Relaxed surfaces of Cs2HgTe12Hf12NiBe11 (P1)

Miller indices refer to the conventional cell with roughly a = 11.1 Å, b = 7.4 Å, c = 11.5 Å, alpha = 80.8°, beta = 90.0°, gamma = 90.0°. A slab's termination, or an adsorbate's site, needn't be the most stable one. Unless it was free, the lattice is the bulk crystal's, which may come from another functional.

A (001) slab (11 Be, 2 Cs, 12 Hf, 1 Hg, 1 Ni and 12 Te atoms), relaxed in r2SCAN+rVV10 with the first 24 atoms held:
39
Lattice="7.3756 0 0 0.0017 11.1112 0 0 0 27.7856" pbc="T T F"
Hf 3.689 0.013 12.568
Hf 0.003 3.708 12.563
Hf 3.691 3.712 12.565
Hf 0.003 7.421 12.574
Hf 3.692 7.398 12.577
Hf 0.005 11.103 12.583
Be 5.538 1.849 13.389
Be 1.844 1.852 13.387
Be 1.847 5.564 13.391
Be 5.535 5.563 13.386
Be 1.863 9.26 13.377
Be 5.52 9.265 13.377
Be 0.004 1.866 14.384
Be 3.689 1.858 14.386
Be 0.002 5.551 14.379
Be 3.693 5.556 14.388
Ni 0.003 9.263 14.444
Be 3.692 9.265 14.386
Hf 1.848 0.016 15.205
Hf 5.532 0.015 15.216
Hf 1.846 3.708 15.2
Hf 5.536 3.711 15.195
Hf 1.849 7.4 15.211
Hf 5.533 7.397 15.204
Cs 3.692 7.394 8.401
Te 1.843 1.856 11.006
Te 5.538 1.855 11.008
Te 1.834 5.55 11.003
Te 5.548 5.548 10.998
Te 1.85 9.274 10.977
Te 5.533 9.276 10.976
Te 3.701 1.863 16.783
Te 7.375 1.869 16.763
Te 0.005 5.553 16.758
Te 3.695 5.561 16.786
Te 3.697 9.252 16.767
Te 7.353 9.246 16.91
Hg 1.853 7.285 19.296
Cs 1.881 11.096 19.466

A (01-1) slab (22 Be, 4 Cs, 24 Hf, 2 Hg, 2 Ni and 24 Te atoms), relaxed in r2SCAN+rVV10 with the first 33 atoms held:
78
Lattice="11.1112 0 0 0.001 14.6763 0 0 0 27.0832" pbc="T T F"
Te 1.866 7.997 11.792
Te 5.554 7.983 11.773
Te 9.262 7.977 11.816
Hf 0.017 13.584 12.005
Hf 3.713 13.57 12.021
Hf 7.399 13.575 12.012
Cs 0.098 4.642 12.132
Hg 7.247 4.614 12.138
Hf 0.015 10.366 12.236
Hf 3.713 10.365 12.24
Hf 7.399 10.374 12.233
Te 9.266 1.382 12.37
Te 1.869 1.263 12.464
Te 5.551 1.275 12.48
Be 9.267 12.145 13.151
Be 1.851 12.167 13.158
Be 5.565 12.162 13.157
Ni 9.265 14.144 13.925
Be 1.868 14.098 13.965
Be 5.553 14.092 13.966
Te 1.865 10.308 14.648
Te 5.554 10.315 14.668
Te 9.264 10.278 14.664
Hf 0.017 1.22 14.883
Hf 3.709 1.214 14.884
Hf 7.402 1.225 14.879
Cs 7.294 6.956 14.983
Hf 3.71 12.681 15.108
Hf 7.424 12.689 15.101
Hf 11.105 12.697 15.097
Te 1.863 3.609 15.334
Te 5.555 3.6 15.314
Te 9.261 3.596 15.328
Te 1.842 7.318 7.484
Te 5.573 7.289 7.497
Te 9.272 6.509 8.133
Ni 9.247 9.426 8.247
Be 1.822 9.623 8.177
Be 5.611 9.607 8.179
Cs 7.438 2.596 9.025
Hf 3.709 11.329 9.259
Hf 7.436 11.281 9.263
Hf 11.098 11.291 9.266
Hf 3.707 8.264 9.404
Hf 0.012 8.219 9.455
Hf 7.406 8.194 9.471
Te 1.843 13.595 9.486
Te 5.58 13.599 9.469
Te 9.265 13.603 9.49
Be 1.869 9.906 10.294
Be 5.55 9.906 10.292
Be 9.264 9.894 10.343
Be 1.861 11.814 11.112
Be 5.559 11.815 11.109
Be 9.264 11.808 11.117
Be 1.849 14.443 16.005
Be 5.569 14.442 16.004
Be 9.266 14.455 16.031
Be 1.863 1.675 16.806
Be 5.557 1.674 16.81
Be 9.265 1.676 16.83
Te 5.564 12.65 17.619
Te 1.859 12.651 17.625
Hf 0.016 3.336 17.664
Hf 3.712 3.342 17.66
Hf 7.4 3.326 17.673
Te 9.27 12.659 17.685
Hg 7.331 9.559 17.781
Hf 0.018 0.28 17.864
Hf 3.709 0.266 17.858
Hf 7.401 0.269 17.863
Cs 0.099 9.074 17.918
Be 1.87 1.982 18.93
Be 5.541 1.977 18.932
Be 9.274 2.019 18.929
Te 9.262 4.378 19.545
Te 1.863 4.326 19.58
Te 5.559 4.311 19.585

A (012) slab (33 Be, 6 Cs, 36 Hf, 3 Hg, 3 Ni and 36 Te atoms), relaxed in r2SCAN+rVV10 with the first 47 atoms held:
117
Lattice="11.1112 0 0 -0.0023 17.2234 0 0 0 30.8158" pbc="T T F"
Be 1.864 15.153 12.605
Be 5.549 15.152 12.599
Ni 9.26 15.195 12.649
Hg 7.244 5.509 12.824
Cs 0.096 5.517 12.851
Be 1.85 13.115 13.077
Be 5.562 13.116 13.082
Be 9.258 13.095 13.082
Te 1.862 8.778 13.736
Te 5.551 8.759 13.744
Te 9.261 8.761 13.707
Hf 0.011 11.19 13.687
Hf 3.71 11.187 13.686
Hf 7.396 11.194 13.695
Hf 0.014 14.316 14.442
Hf 3.706 14.315 14.436
Hf 7.398 14.321 14.447
Te 1.866 16.734 14.378
Te 5.547 16.719 14.391
Te 9.263 16.833 14.493
Be 1.857 12.395 15.048
Be 9.263 12.393 15.049
Be 5.554 12.394 15.052
Cs 7.292 2.771 15.29
Be 1.847 10.35 15.527
Be 5.562 10.35 15.523
Be 9.264 10.356 15.505
Hf 3.707 8.424 16.127
Hf 7.42 8.432 16.135
Hf 11.102 8.436 16.143
Te 1.864 6.006 16.188
Te 5.552 6.023 16.173
Te 9.26 5.981 16.169
Te 1.86 13.971 16.849
Te 5.552 13.991 16.839
Te 9.257 13.977 16.835
Hf 3.709 11.548 16.878
Hf 0.014 11.564 16.891
Hf 7.395 11.557 16.882
Be 1.865 9.629 17.493
Be 5.55 9.628 17.487
Ni 9.262 9.671 17.536
Cs 0.095 17.216 17.739
Hg 7.243 17.209 17.711
Be 1.851 7.591 17.965
Be 5.563 7.592 17.969
Be 9.259 7.571 17.969
Te 1.86 3.709 7.895
Te 5.553 3.737 7.917
Te 9.264 3.769 7.949
Be 1.887 1.297 8.156
Be 5.544 1.313 8.166
Be 9.246 1.341 8.169
Te 9.259 14.38 8.714
Te 1.849 14.357 8.773
Te 5.562 14.359 8.769
Hf 3.706 16.648 8.937
Hf 0.011 16.664 8.926
Hf 7.398 16.67 8.933
Hf 0.02 2.421 9.614
Hf 3.704 2.435 9.642
Hf 7.397 2.442 9.639
Be 1.861 0.65 10.214
Be 5.554 0.655 10.22
Be 9.264 0.663 10.2
Cs 7.237 8.272 10.214
Be 9.264 15.867 10.631
Be 1.841 15.849 10.663
Be 5.567 15.848 10.661
Hf 3.702 13.953 11.231
Hf 7.428 13.961 11.242
Hf 11.098 13.957 11.242
Te 9.261 11.523 11.254
Te 1.855 11.555 11.278
Te 5.548 11.561 11.271
Te 1.868 2.33 11.98
Te 9.268 2.349 11.969
Te 5.539 2.36 11.97
Hf 0.003 17.082 12.029
Hf 3.708 17.069 12.025
Hf 7.404 17.076 12.025
Te 9.276 3.211 18.476
Hf 0.011 5.669 18.533
Hf 3.711 5.672 18.544
Hf 7.4 5.669 18.534
Te 5.523 3.132 18.606
Te 1.883 3.17 18.602
Hf 0.005 8.788 19.322
Hf 3.715 8.772 19.33
Hf 7.401 8.793 19.333
Te 1.868 11.181 19.301
Te 5.548 11.19 19.294
Te 9.253 11.304 19.406
Be 1.854 6.881 19.909
Be 5.56 6.875 19.912
Be 9.265 6.874 19.896
Be 5.552 4.833 20.349
Be 9.264 4.842 20.284
Be 1.864 4.848 20.362
Hf 0.002 3.041 20.889
Hf 7.424 3.018 20.852
Hf 3.7 3.078 20.987
Cs 6.66 15.562 20.969
Hf 7.429 6.015 21.617
Hf 11.09 6.023 21.624
Hf 3.717 6.058 21.65
Te 9.281 1.058 21.805
Te 1.845 8.328 21.846
Te 5.584 8.343 21.832
Te 9.252 8.349 21.821
Ni 9.24 4.043 22.286
Hg 7.246 11.588 22.302
Be 1.798 4.212 22.406
Be 5.644 4.184 22.388
Cs 0.009 11.593 22.636
Te 1.822 1.81 22.697
Te 5.59 1.76 22.661
